Relaxed crystal structures

Na2SnS3 (Cmc21), relaxed in r2SCAN+rVV10:
{"group": "Cmc2_1", "cell": {"a": 13.679, "b": 7.883, "c": 5.904}, "sites": [["Na", "8b", 0.1677, 0.3408, 0], ["Sn", "4a", 0, 0.1708, 0.5519], ["S", "8b", 0.1492, 0.3088, 0.4859], ["S", "4a", 0, 0.1327, 0.9687]]}

NaSnPS (I212121), relaxed in r2SCAN+rVV10:
{"group": "I2_12_12_1", "cell": {"a": 6.612, "b": 6.687, "c": 9.369}, "sites": [["Sn", "4c", 0, 0.25, 0.1425], ["Na", "4c", 0, 0.25, 0.588], ["P", "4a", 0.7742, 0, 0.25], ["S", "4b", 0.25, 0.0579, 0]]}

Na2BeSnS4 (I-4), relaxed in r2SCAN+rVV10:
{"group": "I-4", "cell": {"a": 6.316, "c": 8.836}, "sites": [["Sn", "2a", 0, 0, 0], ["Na", "2b", 0, 0, 0.5], ["Be", "2c", 0, 0.5, 0.25], ["Na", "2d", 0, 0.5, 0.75], ["S", "8g", 0.1863, 0.2679, 0.1398]]}

Na2SnSe3 (Cc), relaxed in r2SCAN+rVV10:
{"group": "Cc", "cell": {"a": 6.477, "b": 16.489, "c": 6.063, "beta": 90.15}, "sites": [["Sn", "4a", 0, 0.0846, 0], ["Na", "4a", -0.085, 0.4096, 0.0418], ["Na", "4a", -0.117, 0.7543, 0.0728], ["Se", "4a", 0.8793, 0.9377, 0.0968], ["Se", "4a", 0.3804, 0.0845, 0.0427], ["Se", "4a", 0.8594, 0.2223, 0.0835]]}

Na2SnSe2S (Cc), relaxed in r2SCAN+rVV10:
{"group": "Cc", "cell": {"a": 6.354, "b": 16.324, "c": 5.978, "beta": 89.95}, "sites": [["Sn", "4a", 0, 0.0856, 0], ["Na", "4a", 0.9105, 0.4148, 0.0365], ["Na", "4a", 0.8829, 0.7491, 0.0745], ["Se", "4a", 0.8809, 0.9364, 0.0897], ["S", "4a", 0.3684, 0.0836, 0.0388], ["Se", "4a", 0.861, 0.2252, 0.0836]]}

Na2SnSe3 (Imm2), relaxed in r2SCAN+rVV10:
{"group": "Imm2", "cell": {"a": 4.155, "b": 13.269, "c": 6.802}, "sites": [["Na", "4d", 0, 0.3377, 0], ["Sn", "2a", 0, 0, 0.0343], ["Se", "2b", 0, 0.5, 0.292], ["Se", "4d", 0, 0.1586, 0.2229]]}

Na2BeSnS4 (I-42m), relaxed in r2SCAN+rVV10:
{"group": "I-42m", "cell": {"a": 7.2, "c": 6.063}, "sites": [["Na", "4c", 0, 0.5, 0], ["Be", "2a", 0, 0, 0], ["Sn", "2b", 0, 0, 0.5], ["S", "8i", 0.1673, 0.1673, 0.2205]]}

Na2SnSe3 (C2/m), relaxed in r2SCAN+rVV10:
{"group": "C2/m", "cell": {"a": 6.951, "b": 12.049, "c": 7.277, "beta": 108.65}, "sites": [["Sn", "4g", 0, 0.1681, 0], ["Na", "2b", 0, 0.5, 0], ["Na", "2c", 0, 0, 0.5], ["Na", "4h", 0, 0.3419, 0.5], ["Se", "4i", 0.2156, 0, 0.2237], ["Se", "8j", 0.2566, 0.3198, 0.2258]]}
